Relaxed point defects in Cu2In2Te3S (C2)

Each is one defect in a periodic cell, named by the atoms that it adds and removes. Nearby atoms may have rearranged, and its site needn't be the most stable one. Unless it was free, the lattice is the bulk crystal's, which may come from another functional.

One S vacancy (Cu12In12S5Te18, charge -2), loosely relaxed in r2SCAN:
47
Lattice="4.0788 -9.0721 5.4135 4.0788 9.0721 5.4135 -5.3893 0 10.8754" pbc="T T T"
Te 1.159 4.277 4.097
Te 1.135 -1.514 4.277
Cu -0.913 0.223 4.641
Te 3.983 1.587 5.408
Cu 2.074 -3.05 6.255
Cu 2.045 3.202 6.269
Te 0.123 1.475 6.657
Te 0.304 -4.873 6.816
In 4.167 -6.937 7.392
In 4.657 -0.232 7.458
In 4.674 5.839 7.545
S 2.727 -1.782 8.098
S 2.747 4.299 8.155
In 0.826 -0.226 8.786
In 0.808 5.82 8.793
In 1.336 -7.098 9.121
Te 5.354 1.463 9.594
Te -1.411 -1.639 9.671
Te -1.418 4.448 9.755
Cu 3.317 -3.086 9.91
Cu -3.326 0.093 9.945
Cu 3.432 3.192 10.048
Te 1.297 -4.535 10.778
Te 1.49 1.588 10.855
Te 1.396 7.563 10.945
Cu 6.107 -0.319 11.188
Cu -0.588 -2.995 11.744
Cu -0.489 3.034 11.752
Te 4.152 -1.696 11.99
Te -2.5 1.433 11.991
In 1.95 -6.159 12.937
In 1.972 -0.201 13.015
In 2.142 5.646 12.957
S 0.055 -7.774 13.55
S 0.027 -1.764 13.565
S 0.061 4.271 13.585
In -1.937 -0.22 14.131
In -1.994 5.672 14.184
In -1.817 -6.177 14.265
Te 2.564 1.426 15.167
Cu 0.655 -2.959 15.406
Cu 0.575 3.06 15.44
Te -1.209 7.548 16.203
Te -1.234 -4.447 16.349
Cu 3.471 0.036 17.162
Te 1.523 -1.635 17.479
Te 1.491 4.438 17.461

One S vacancy (Cu12In12S5Te18, charge -1, atomic moments summing to 0.7 μB), relaxed in r2SCAN:
47
Lattice="4.0788 -9.0721 5.4135 4.0788 9.0721 5.4135 -5.3893 0 10.8754" pbc="T T T"
Te 1.233 4.371 4.191
Te 1.153 -1.546 4.282
Cu -0.841 0.204 4.581
Te 4.048 1.584 5.392
Te 4.144 -4.505 5.527
Cu 2.087 -3.063 6.263
Cu 2.11 3.151 6.294
Te 0.133 1.479 6.623
Te 0.288 -4.846 6.809
In 4.656 -0.232 7.468
In 4.664 5.816 7.541
In 4.328 -6.701 7.645
S 2.72 -1.775 8.092
S 2.742 4.28 8.184
In 0.814 -0.221 8.772
In 0.805 5.816 8.802
In 1.376 -7.034 8.94
Te 5.326 1.447 9.623
Te -1.417 -1.634 9.686
Te -1.436 4.436 9.73
Cu 3.276 -3.099 9.893
Cu -3.343 0.08 9.96
Cu 3.404 3.17 10.084
Te 1.292 -4.584 10.725
Te 1.428 1.589 10.868
Te 1.392 7.629 10.902
Cu 6 -0.427 11.131
Cu -0.577 -3.007 11.735
Cu -0.562 3.039 11.749
Te 4.071 -1.747 12.001
Te -2.574 1.431 12.021
In 1.942 -6.178 12.91
In 2.129 5.697 12.938
In 1.944 -0.204 13.019
S 0.048 -7.786 13.56
S 0.01 -1.789 13.572
S 0.072 4.277 13.562
In -1.933 -0.234 14.157
In -1.931 5.734 14.167
In -1.835 -6.214 14.282
Te 2.651 1.436 15.128
Cu 0.64 -2.994 15.4
Cu 0.647 3.053 15.402
Te -1.231 7.578 16.236
Cu 3.441 0.052 17.159
Te 1.511 -1.634 17.443
Te 1.504 4.423 17.467

One Te vacancy (Cu12In12S6Te17, charge +2), loosely relaxed in r2SCAN:
47
Lattice="4.0788 -9.0721 5.4135 4.0788 9.0721 5.4135 -5.3893 0 10.8754" pbc="T T T"
In 0.713 2.138 2.846
Te 1.308 -1.635 4.213
Te 1.224 4.435 4.265
Cu -0.655 0.058 4.514
Te 4.079 7.543 5.413
Cu 2.105 3.076 6.294
Cu 1.633 -2.68 6.478
Te 0.162 1.388 6.597
In 4.559 -0.263 7.491
In 4.649 5.731 7.519
S 2.549 -7.944 8.085
S 2.706 4.256 8.145
S 2.675 -1.773 8.187
In 0.749 -6.269 8.783
In 0.747 -0.226 8.81
In 0.785 5.817 8.79
Te 5.376 1.372 9.646
Te -1.432 -1.677 9.717
Te -1.453 4.38 9.747
Cu 3.378 3.006 9.906
Cu 3.32 -3.009 9.975
Cu -3.407 -0.086 10.065
Te 1.388 -4.481 10.85
Te 1.385 1.598 10.851
Te 1.38 7.671 10.85
Cu 6.179 -0.082 11.629
Cu -0.55 -3.016 11.719
Cu -0.609 3.006 11.79
Te 4.204 -1.673 11.982
Te -2.608 1.373 12.048
Te 4.218 4.377 11.951
In 2.02 -6.266 12.917
In 2.017 -0.234 12.894
In 1.985 5.815 12.911
S 0.08 -1.771 13.507
S 0.225 -7.941 13.613
S 0.06 4.26 13.55
In -1.797 -0.254 14.211
In -1.879 5.736 14.18
Te 2.603 1.39 15.102
Cu 1.128 -2.678 15.214
Cu 0.663 3.088 15.403
Te -1.309 1.594 16.287
Cu 3.419 0.066 17.188
Te 1.545 4.43 17.439
Te 1.459 -1.635 17.483
In 2.051 2.119 18.829

One Te vacancy (Cu12In12S6Te17, charge -2), loosely relaxed in r2SCAN:
47
Lattice="4.0788 -9.0721 5.4135 4.0788 9.0721 5.4135 -5.3893 0 10.8754" pbc="T T T"
In 0.95 2.073 1.691
Te 1.471 -1.429 4.145
Te 1.196 4.185 4.071
Cu -0.674 -0.04 4.536
Te 3.943 1.546 5.357
Te 4.017 7.579 5.443
Te 4.068 -4.495 5.54
Cu 2.141 -2.855 6.231
Cu 2.105 3.138 6.282
Te 0.15 -4.56 6.61
Te 0.123 1.398 6.608
In 4.617 -0.174 7.42
In 4.683 5.87 7.642
S 2.624 -7.899 8.186
S 2.732 -1.759 8.175
S 2.729 4.276 8.179
In 0.786 -6.338 8.739
In 0.8 -0.217 8.789
In 0.756 5.724 8.88
Cu -3.585 -0.239 9.684
Te 5.337 1.338 9.708
Te -1.436 -1.598 9.817
Te -1.493 4.28 9.843
Cu 3.397 -3.138 9.894
Cu 3.419 3.064 10.007
Te 1.358 -4.519 10.849
Te 1.474 1.511 10.941
Te 1.382 7.627 10.901
Cu -0.578 -3.066 11.847
Cu 6.088 -0.045 11.794
Cu -0.288 3.137 11.783
Te 4.21 -1.814 12.02
In 1.958 -6.314 12.958
In 2.002 -0.41 13.019
In 1.954 5.825 13.019
In -1.772 0.288 13.378
S -0.039 -7.771 13.582
S 0.101 -1.862 13.632
S 0.015 4.279 13.674
In -1.949 -6.184 14.316
In -2.049 5.742 14.259
Te 2.592 1.376 15.116
Cu 0.615 -3.054 15.475
Cu 0.565 2.973 15.49
Cu 3.45 0.027 17.174
Te 1.489 -1.643 17.485
Te 1.462 4.404 17.471

One Te vacancy (Cu12In12S6Te17, charge +1, atomic moments summing to 0.7 μB), loosely relaxed in r2SCAN:
47
Lattice="4.0788 -9.0721 5.4135 4.0788 9.0721 5.4135 -5.3893 0 10.8754" pbc="T T T"
In 0.8 1.937 3.071
Te 1.325 -1.643 4.211
Cu -0.648 0.054 4.512
Te 4.082 1.603 5.419
Te 4.077 7.586 5.41
Cu 2.11 3.141 6.261
Cu 1.629 -2.695 6.478
Te 0.183 1.411 6.59
In 4.533 -0.252 7.527
In 4.653 5.761 7.491
S 2.509 -7.941 8.088
S 2.708 4.292 8.128
S 2.651 -1.788 8.194
In 0.751 -6.285 8.758
In 0.726 -0.222 8.806
In 0.79 5.838 8.776
Te 5.302 -4.624 9.617
Te -1.436 -1.684 9.748
Te 5.329 1.397 9.659
Te -1.43 4.391 9.743
Cu 3.363 3.034 9.889
Cu 3.3 -3.048 9.964
Cu -3.397 -0.054 10.082
Te 1.382 1.621 10.848
Te 1.386 -4.527 10.85
Te 1.385 7.681 10.852
Cu 6.163 -0.055 11.615
Cu -0.528 -3.048 11.732
Cu -0.605 3.029 11.794
Te 4.196 4.383 11.948
Te 4.204 -1.685 11.952
Te -2.574 1.398 12.045
Te -2.533 -4.621 12.082
In 2.02 -6.287 12.941
In 2.039 -0.225 12.89
In 1.979 5.832 12.927
S 0.108 -1.781 13.501
S 0.263 -7.939 13.608
S 0.059 4.279 13.562
In -1.766 -0.24 14.184
In -1.88 5.758 14.201
Te 2.59 1.409 15.103
Cu 1.136 -2.686 15.216
Cu 0.662 3.141 15.438
Cu 3.417 0.055 17.186
Te 1.443 -1.645 17.486
In 1.96 1.931 18.622

One Te vacancy (Cu12In12S6Te17, charge -1, atomic moments summing to 0.7 μB), relaxed in r2SCAN:
47
Lattice="4.0788 -9.0721 5.4135 4.0788 9.0721 5.4135 -5.3893 0 10.8754" pbc="T T T"
In 1.018 2.28 1.888
Te 1.211 4.26 4.147
Te 1.443 -1.533 4.193
Cu -0.656 -0.051 4.528
Te 4.002 1.56 5.353
Te 4.097 -4.554 5.535
Te 4.016 7.589 5.458
Cu 2.137 -2.935 6.277
Cu 2.115 3.09 6.297
Te 0.131 1.379 6.596
In 4.634 -0.206 7.421
In 4.686 5.825 7.606
S 2.741 -7.871 8.155
S 2.731 -1.765 8.16
S 2.727 4.26 8.173
In 0.84 -6.342 8.741
In 0.784 -0.234 8.779
In 0.769 5.731 8.856
Cu -3.596 -0.284 9.647
Te 5.306 1.335 9.707
Te -1.44 -1.624 9.802
Te -1.517 4.334 9.792
Cu 3.382 -3.083 9.91
Cu 3.38 3.056 10.014
Te 1.379 -4.507 10.852
Te 1.407 1.518 10.928
Te 1.4 7.61 10.887
Cu -0.329 3.188 11.738
Cu -0.567 -3.065 11.836
Cu 6.096 -0.02 11.806
Te 4.198 -1.768 12.027
Te 4.22 4.467 12.032
In 1.971 -6.326 12.949
In 1.974 -0.369 13.008
In 1.967 5.814 13.004
S -0.024 -7.793 13.566
S 0.002 -1.769 13.593
In -2 0.226 13.571
S 0.016 4.278 13.651
In -2.006 5.77 14.24
In -1.953 -6.244 14.294
Te 2.636 1.376 15.111
Cu 0.559 -3.029 15.4
Cu 0.624 2.998 15.464
Cu 3.475 0.001 17.162
Te 1.494 -1.659 17.442
Te 1.489 4.393 17.474

One In vacancy (Cu12In11S6Te18, charge -3), loosely relaxed in r2SCAN:
47
Lattice="4.0788 -9.0721 5.4135 4.0788 9.0721 5.4135 -5.3893 0 10.8754" pbc="T T T"
Te 1.205 4.214 4.045
Te 1.308 -1.671 4.269
Cu -0.72 -0.031 4.512
Te 4.027 1.533 5.39
Cu 2.061 3.148 6.208
Cu 2.244 -3.066 6.266
Te 0.135 1.383 6.572
In 4.695 -0.244 7.467
In 4.677 5.823 7.494
S 2.744 -7.891 8.137
S 2.752 -1.786 8.128
S 2.743 4.266 8.106
In 0.887 -6.446 8.724
In 0.806 -0.254 8.753
In 0.791 5.783 8.754
Te -1.452 -1.619 9.713
Te 5.368 1.365 9.671
Te -1.432 4.398 9.716
Cu 3.448 -3.123 9.878
Cu 3.388 3.042 9.946
Cu -3.355 0.147 10.065
Te 1.369 -4.525 10.807
Te 1.386 1.572 10.847
Te 1.386 7.579 10.88
Cu -0.592 -3.026 11.742
Cu 6.155 -0.032 11.777
Cu -0.674 2.946 11.799
Te 4.187 -1.718 11.946
Te 4.246 4.392 12.021
Te -2.788 1.543 12.124
In 1.972 -6.296 12.935
In 1.992 -0.278 12.917
In 1.979 5.744 12.973
S 0.026 -7.805 13.578
S 0.048 -1.781 13.557
S 0.014 4.249 13.579
In -1.933 -0.186 14.023
In -2.022 5.715 14.291
In -1.841 -6.175 14.354
Te 2.623 1.361 15.103
Cu 0.579 -3.032 15.389
Cu 0.629 3.007 15.399
Te -1.284 7.625 16.273
Te -1.167 -4.579 16.463
Cu 3.479 0.016 17.176
Te 1.503 4.377 17.45
Te 1.534 -1.678 17.456

One In vacancy (Cu12In11S6Te18, charge -2, atomic moments summing to 0.8 μB), loosely relaxed in r2SCAN:
47
Lattice="4.0788 -9.0721 5.4135 4.0788 9.0721 5.4135 -5.3893 0 10.8754" pbc="T T T"
Te 1.2 4.171 4.031
Te 1.305 -1.669 4.266
Cu -0.716 -0.029 4.503
Te 4.04 1.544 5.401
Te 4.218 -4.58 5.6
Cu 2.072 3.14 6.206
Cu 2.24 -3.057 6.273
Te 0.138 1.38 6.567
In 4.698 -0.244 7.479
In 4.687 5.817 7.49
S 2.758 -7.895 8.123
S 2.753 -1.792 8.135
S 2.741 4.267 8.102
In 0.892 -6.449 8.708
In 0.806 -0.243 8.752
In 0.798 5.786 8.765
Te -1.448 -1.61 9.735
Te 5.355 1.37 9.681
Te -1.45 4.416 9.709
Cu 3.439 -3.144 9.871
Cu 3.385 3.054 9.951
Cu -3.382 0.113 10.079
Te 1.376 -4.534 10.802
Te 1.387 1.581 10.855
Te 1.387 7.597 10.88
Cu -0.577 -3.036 11.739
Cu 6.134 -0.035 11.784
Cu -0.641 2.975 11.78
Te 4.193 -1.743 11.935
Te 4.249 4.404 12.021
Te -2.734 1.556 12.096
In 1.968 -6.307 12.941
In 2 -0.282 12.919
In 1.976 5.764 12.973
S 0.034 -1.769 13.546
S 0.018 -7.814 13.593
S 0.017 4.254 13.58
In -1.938 -0.178 14.062
In -2.032 5.711 14.274
In -1.851 -6.178 14.36
Te 2.627 1.362 15.101
Cu 0.552 -3.022 15.381
Cu 0.641 3.012 15.397
Te -1.318 7.614 16.268
Cu 3.474 0.017 17.181
Te 1.526 -1.678 17.451
Te 1.518 4.37 17.454

One interstitial S atom (Cu12In12S7Te18, charge -2), loosely relaxed in r2SCAN:
49
Lattice="4.0788 -9.0721 5.4135 4.0788 9.0721 5.4135 -5.3893 0 10.8754" pbc="T T T"
Te 1.216 -1.672 4.16
Te 1.142 4.239 4.181
Cu -0.762 -0.03 4.59
S 4.075 -8.034 5.449
Te 4.085 1.511 5.43
Cu 2.049 -2.931 6.267
Cu 2.084 2.975 6.263
Te 0.162 1.297 6.604
In 4.577 -6.419 7.306
In 4.622 -0.319 7.508
In 4.702 5.477 7.557
S 2.661 -1.805 8.148
S 2.615 4.155 8.148
S 2.549 -7.775 8.343
In 0.798 5.815 8.704
In 0.724 -0.308 8.826
In 0.705 -6.233 8.886
Te 5.086 1.459 9.534
Te -1.402 4.412 9.699
Te -1.567 -1.588 9.801
Cu 3.432 -2.987 9.951
Cu 3.227 3.074 10.024
Cu -3.371 0.318 10.075
Te 1.406 -4.355 10.873
Te 1.393 1.492 10.861
Te 1.396 7.525 10.872
Cu 6.118 0.358 11.683
Cu -0.445 3.072 11.703
Cu -0.622 -2.993 11.792
Te 4.36 -1.576 11.943
Te 4.202 4.406 12.03
Te -2.429 -4.822 12.153
Te -2.306 1.461 12.194
In 2.069 -6.245 12.862
In 2.063 -0.299 12.914
In 1.998 5.799 13.032
S 0.221 -7.785 13.416
S 0.127 -1.794 13.592
S 0.183 4.133 13.581
In -1.836 -0.302 14.228
In -1.908 5.444 14.154
In -1.794 -6.422 14.444
Te 2.617 1.296 15.147
Cu 0.752 -2.922 15.47
Cu 0.698 2.987 15.493
Te -1.294 -4.262 16.302
Te -1.294 7.012 16.279
Cu 3.555 -0.038 17.158
Te 1.574 -1.678 17.579

One interstitial S atom (Cu12In12S7Te18, charge -1, atomic moments summing to 0.8 μB), loosely relaxed in r2SCAN:
49
Lattice="4.0788 -9.0721 5.4135 4.0788 9.0721 5.4135 -5.3893 0 10.8754" pbc="T T T"
Te 1.218 -1.67 4.183
Te 1.168 4.264 4.209
Cu -0.748 -0.024 4.595
S 4.068 -7.951 5.444
Te 4.088 1.498 5.442
Te 4.079 7.111 5.419
Cu 2.051 -2.93 6.281
Cu 2.104 2.985 6.271
Te 0.173 1.311 6.608
In 4.579 -6.353 7.343
In 4.638 -0.341 7.507
In 4.715 5.523 7.567
S 2.658 4.163 8.146
S 2.669 -1.808 8.161
S 2.584 -7.809 8.312
In 0.82 5.801 8.733
In 0.739 -0.296 8.82
In 0.717 -6.269 8.864
Te 5.125 1.455 9.539
Te -1.409 4.419 9.69
Te -1.543 -1.61 9.783
Cu 3.417 -3.007 9.954
Cu 3.247 3.078 10.035
Cu -3.464 0.193 10.14
Te 1.407 -4.411 10.871
Te 1.397 1.504 10.863
Te 1.397 7.543 10.876
Cu 6.186 0.267 11.626
Cu -0.465 3.063 11.686
Cu -0.61 -3.019 11.776
Te 4.334 -1.601 11.958
Te 4.203 4.415 12.046
Te -2.349 1.443 12.181
In 2.061 -6.277 12.889
In 2.05 -0.291 12.923
In 1.974 5.79 13.011
S 0.193 -7.813 13.461
S 0.111 -1.795 13.564
S 0.139 4.141 13.575
In -1.847 -0.32 14.242
In -1.913 5.499 14.16
In -1.798 -6.352 14.401
Te 2.621 1.298 15.152
Cu 0.749 -2.915 15.437
Cu 0.684 2.97 15.458
Te -1.29 -4.241 16.301
Cu 3.548 -0.028 17.172
Te 1.625 4.26 17.52
Te 1.577 -1.678 17.554

One interstitial Te atom (Cu12In12S6Te19, charge -2), loosely relaxed in r2SCAN:
49
Lattice="4.0788 -9.0721 5.4135 4.0788 9.0721 5.4135 -5.3893 0 10.8754" pbc="T T T"
Te 1.175 -1.49 4.259
Te 1.499 4.26 4.582
Cu -0.815 0.013 4.668
Cu 2.086 -2.847 6.322
In 4.227 -7.058 6.442
Te 0.211 -4.651 6.567
Cu 2.25 2.855 6.58
Te 0.146 1.36 6.665
Te 4.217 -4.393 7.298
In 4.632 -0.347 7.504
In 4.818 5.805 7.516
S 2.561 -8.036 8.214
S 2.846 4.316 8.203
S 2.614 -1.684 8.266
In 0.882 -6.286 8.75
In 0.841 5.775 8.754
In 0.74 -0.146 8.925
Te 5.251 1.27 9.645
Te -1.389 -1.735 9.745
Te -1.424 4.435 9.722
Cu 3.501 -3.191 9.893
Cu -3.244 0.015 9.981
Cu 3.437 3.047 9.967
Te 1.435 -4.501 10.865
Te 1.405 1.75 10.887
Te 1.347 7.545 10.898
Cu 6.116 -0.101 11.71
Cu -0.574 -3.084 11.808
Cu -0.587 3.136 11.815
Te 4.158 -1.739 11.964
Te -2.44 1.386 12.067
In 2.115 -0.095 12.881
In 2.002 -6.292 12.957
In 2.034 5.746 12.954
S 0.174 -1.588 13.405
S 0.184 -7.927 13.53
S 0.074 4.297 13.634
In -1.864 -0.23 14.205
In -1.908 5.776 14.329
In -1.722 -6.496 14.555
Te 2.707 1.408 15.136
Cu 0.881 -2.797 15.2
Te -1.47 -3.793 15.412
Cu 0.727 3.052 15.421
Te -1.221 1.52 16.328
Te -1.208 7.659 16.339
Cu 3.471 -0.018 17.167
Te 1.54 -1.683 17.484
Te 1.572 4.251 17.516

One interstitial Te atom (Cu12In12S6Te19, charge -1, atomic moments summing to 0.7 μB), loosely relaxed in r2SCAN:
49
Lattice="4.0788 -9.0721 5.4135 4.0788 9.0721 5.4135 -5.3893 0 10.8754" pbc="T T T"
Te 1.207 -1.541 4.269
Te 1.493 4.285 4.561
Cu -0.788 -0.013 4.67
Cu 2.128 -2.901 6.332
In 4.184 -7.074 6.421
Cu 2.244 2.853 6.543
Te 0.147 1.354 6.655
Te 4.268 -4.37 7.31
In 4.651 -0.327 7.498
In 4.794 5.774 7.511
S 2.577 -8.036 8.229
S 2.627 -1.671 8.247
S 2.814 4.302 8.187
In 0.85 -6.322 8.774
In 0.82 5.78 8.763
In 0.731 -0.152 8.916
Te 5.221 1.267 9.662
Te -1.452 4.428 9.728
Te -1.397 -1.721 9.757
Cu 3.486 -3.18 9.878
Cu -3.253 0.033 9.977
Cu 3.414 3.056 9.96
Te 1.427 -4.501 10.849
Te 1.389 1.742 10.877
Te 1.367 7.537 10.904
Cu 6.128 -0.1 11.72
Cu -0.575 -3.082 11.807
Cu -0.594 3.132 11.821
Te 4.172 -1.742 11.959
Te 4.295 4.392 11.994
Te -2.482 1.41 12.067
In 2.005 -6.288 12.947
In 2.115 -0.096 12.862
In 2.045 5.747 12.972
S 0.164 -1.577 13.394
S 0.169 -7.898 13.539
S 0.075 4.294 13.638
In -1.868 -0.211 14.194
In -1.874 5.805 14.333
In -1.783 -6.505 14.523
Te 2.689 1.379 15.141
Cu 0.915 -2.737 15.198
Cu 0.734 3.048 15.418
Te -1.419 -3.781 15.476
Te -1.218 1.521 16.322
Te -1.197 7.661 16.352
Cu 3.503 -0.016 17.178
Te 1.564 -1.66 17.494
Te 1.577 4.247 17.519

One interstitial Cu atom (Cu13In12S6Te18, charge +1), relaxed in r2SCAN:
49
Lattice="4.0788 -9.0721 5.4135 4.0788 9.0721 5.4135 -5.3893 0 10.8754" pbc="T T T"
Te 1.285 -1.668 4.243
Te 1.248 4.386 4.281
Cu -0.69 -0.03 4.546
Te 4.013 -4.533 5.444
Te 4.091 1.583 5.435
Cu 2.108 3.049 6.324
Cu 2.018 -2.937 6.367
Te 0.168 1.352 6.565
In 4.677 -0.274 7.498
In 4.716 5.76 7.479
In 4.574 -6.394 7.619
S 2.771 4.253 8.139
S 2.663 -7.917 8.154
S 2.73 -1.771 8.16
In 0.944 5.894 8.747
In 0.748 -6.331 8.76
In 0.779 -0.246 8.783
Te -1.316 4.396 9.513
Te -1.436 -1.667 9.713
Te 5.327 1.355 9.682
Cu 3.355 -3.037 9.945
Cu -3.427 -0.043 9.932
Cu 3.342 3.011 9.97
Te 1.374 -4.498 10.818
Te 1.343 1.571 10.878
Te 1.409 7.621 10.902
Cu 6.187 -0.027 11.7
Cu -0.685 3.056 11.7
Cu -0.584 -3.023 11.753
Te 4.2 -1.655 11.971
Te -2.641 1.33 12.017
Te 4.214 4.381 11.994
In 1.965 -6.378 12.833
In 1.969 -0.276 12.935
In 1.991 5.759 12.957
S 0.035 -7.856 13.56
S 0.043 -1.821 13.58
S 0.038 4.236 13.553
In -1.917 -6.35 14.169
In -1.892 5.757 14.212
In -1.85 -0.257 14.256
Te 2.619 1.336 15.125
Cu 0.717 -3.08 15.376
Cu 0.677 3.029 15.375
Te -1.307 7.583 16.287
Cu 1.072 -5.116 16.831
Cu 3.48 -0.014 17.163
Te 1.519 -1.693 17.433
Te 1.545 4.375 17.417

One interstitial In atom (Cu12In13S6Te18, charge +3), loosely relaxed in r2SCAN:
49
Lattice="4.0788 -9.0721 5.4135 4.0788 9.0721 5.4135 -5.3893 0 10.8754" pbc="T T T"
Te 1.326 4.393 4.109
Te 1.287 -1.679 4.283
Cu -0.689 -0.06 4.576
Te 4.072 1.572 5.41
Te 3.942 -4.618 5.477
Te 4.138 7.71 5.613
Cu 2.1 3.073 6.224
Cu 2.01 -2.984 6.379
Te 0.169 1.385 6.517
In 4.599 -0.257 7.485
In 4.418 -6.623 7.596
In 4.757 5.705 7.563
S 2.697 -1.766 8.147
S 2.749 4.246 8.069
S 2.508 -8.014 8.219
In 0.746 -0.215 8.746
In 0.927 5.885 8.71
In 0.665 -6.315 8.754
Te -1.338 4.352 9.473
Te -1.422 -1.673 9.706
Te 5.303 1.336 9.661
Cu 3.399 -3.093 9.846
Cu -3.388 -0.037 9.932
Cu 3.31 2.987 9.883
Te 1.402 -4.502 10.773
Te 1.33 1.585 10.878
Te 1.404 7.588 10.87
Cu -0.551 -3.055 11.725
Cu 6.099 -0.03 11.695
Cu -0.654 3.052 11.74
Te 4.176 -1.719 11.899
Te 4.209 4.336 11.919
Te -2.63 1.29 12.031
In 1.923 -6.42 12.757
In 1.986 -0.301 12.901
In 2.06 5.78 12.921
S 0.029 -7.899 13.549
S 0.045 -1.834 13.551
S 0.078 4.301 13.599
In -1.932 -6.399 14.107
In -1.848 -0.316 14.274
In -1.672 5.996 14.424
Te 2.564 1.321 15.094
Cu 0.74 -3.049 15.328
Cu 0.654 3.023 15.389
Cu 3.544 0.018 17.084
Te 1.568 4.369 17.395
In 1.241 -4.628 17.464
Te 1.549 -1.63 17.473

One interstitial In atom (Cu12In13S6Te18, charge +1), relaxed in r2SCAN:
49
Lattice="4.0788 -9.0721 5.4135 4.0788 9.0721 5.4135 -5.3893 0 10.8754" pbc="T T T"
Te 1.223 -1.635 4.269
Te 1.226 4.33 4.273
Cu -0.744 0.013 4.558
Te 4.076 -4.363 5.436
Te 4.08 1.533 5.431
In 4.029 -8.427 5.456
Cu 2.06 -2.981 6.31
Cu 2.11 2.992 6.302
Te 0.173 1.329 6.59
In 4.643 -6.273 7.446
In 4.666 -0.304 7.488
In 4.7 5.53 7.743
S 2.75 -1.814 8.126
S 2.629 4.191 8.167
S 2.618 -7.758 8.26
In 0.851 -0.28 8.775
In 0.776 5.815 8.804
In 0.68 -6.228 8.859
Te 5.171 1.444 9.621
Te -1.343 -1.691 9.732
Te -1.445 4.411 9.721
Cu -2.909 0.294 9.837
Cu 3.377 -3.048 9.916
Cu 3.253 3.083 10.033
Te 1.397 -4.445 10.893
Te 1.396 1.517 10.871
Te 1.4 7.61 10.874
Cu -0.477 3.063 11.696
Cu -0.6 -3.053 11.816
Cu 5.619 0.398 11.939
Te 4.201 -1.69 11.985
Te 4.198 4.413 12.028
Te -2.404 1.426 12.101
In 2.082 -6.271 12.916
In 1.977 -0.28 12.957
In 1.97 5.806 12.957
S 0.143 -7.805 13.512
S 0.055 -1.805 13.593
S 0.119 4.176 13.557
In -1.947 5.549 14.02
In -1.873 -0.305 14.238
In -1.85 -6.275 14.29
Te 2.607 1.329 15.16
Cu 0.691 -2.966 15.433
Cu 0.664 2.987 15.421
Te -0.993 6.953 16.223
Cu 3.542 0.007 17.171
Te 1.566 -1.632 17.468
Te 1.548 4.319 17.477

One interstitial In atom (Cu12In13S6Te18, charge +2, atomic moments summing to 0.7 μB), loosely relaxed in r2SCAN:
49
Lattice="4.0788 -9.0721 5.4135 4.0788 9.0721 5.4135 -5.3893 0 10.8754" pbc="T T T"
Te 1.249 4.397 4.215
Te 1.269 -1.679 4.276
Cu -0.706 -0.053 4.586
Te 3.935 -4.597 5.43
Te 4.128 7.681 5.563
Cu 2.112 3.059 6.256
Cu 2.032 -2.986 6.353
Te 0.173 1.37 6.54
In 4.606 -0.245 7.486
In 4.746 5.722 7.54
In 4.449 -6.563 7.606
S 2.707 -1.78 8.136
S 2.763 4.241 8.091
S 2.536 -8 8.207
In 0.676 -6.329 8.748
In 0.762 -0.243 8.743
In 0.931 5.878 8.702
Te -1.32 4.365 9.468
Te -1.426 -1.673 9.697
Te 5.333 1.339 9.665
Cu 3.341 -3.072 9.894
Cu -3.393 -0.041 9.921
Cu 3.354 2.992 9.903
Te 1.367 -4.516 10.781
Te 1.375 1.556 10.845
Te 1.398 7.578 10.875
Cu -0.57 -3.045 11.718
Cu 6.119 -0.042 11.702
Cu -0.6 3.01 11.722
Te 4.178 -1.702 11.916
Te 4.21 4.355 11.943
Te -2.626 1.261 12.024
In 1.945 -6.4 12.772
In 1.982 -0.294 12.901
In 2.032 5.761 12.939
S 0.044 -7.882 13.543
S 0.042 -1.824 13.536
S 0.07 4.283 13.59
In -1.92 -6.389 14.109
In -1.865 -0.315 14.258
In -1.783 5.926 14.403
Te 2.569 1.325 15.093
Cu 0.753 -3.006 15.33
Cu 0.652 3.022 15.386
Te -1.318 1.566 16.277
Cu 3.542 0.029 17.09
In 1.273 -4.645 17.445
Te 1.553 4.373 17.396
Te 1.531 -1.578 17.475

S in place of one Cu atom (Cu11In12S7Te18, charge +1), loosely relaxed in r2SCAN:
48
Lattice="4.0788 -9.0721 5.4135 4.0788 9.0721 5.4135 -5.3893 0 10.8754" pbc="T T T"
S -0.251 0.597 4.005
Te 1.258 4.355 4.308
Te 1.306 -1.704 4.383
Te 4.074 7.597 5.419
Te 4.075 1.531 5.463
Cu 2.115 -3.117 6.417
Cu 2.128 3.021 6.375
Te 0.211 1.351 6.683
In 4.784 -6.166 7.412
In 4.673 -0.35 7.483
In 4.618 5.806 7.529
S 2.662 -7.595 7.724
S 2.752 -1.865 8.206
S 2.696 4.288 8.17
In 0.67 -6.269 8.79
In 0.786 -0.381 8.837
In 0.761 5.817 8.876
Te 5.277 1.356 9.623
Te -1.475 -1.721 9.726
Te -1.462 4.323 9.69
Cu 3.372 -3.076 10.028
Cu -3.423 -0.031 9.97
Cu 3.344 3.037 9.961
Te 1.367 1.567 10.832
Te 1.373 -4.52 10.882
Te 1.431 7.539 10.964
Cu 6.12 -0.041 11.587
Cu -0.61 -3.046 11.778
Cu -0.614 2.997 11.761
Te -2.571 1.325 12.004
Te 4.146 4.387 12.015
Te 4.194 -1.691 12.051
In 1.939 -6.388 12.921
In 1.989 -0.23 12.922
In 1.866 5.706 12.984
S 0.047 -1.754 13.537
S 0.001 -7.882 13.579
S -0.017 4.154 13.628
In -1.93 -6.332 14.197
In -1.89 -0.244 14.226
In -1.914 5.746 14.234
Te 2.633 1.302 15.179
Cu 0.709 -3.013 15.308
Cu 0.673 2.974 15.46
Te -1.306 -4.393 16.183
Cu 3.513 -0.102 17.199
Te 1.529 -1.732 17.428
Te 1.467 4.409 17.468
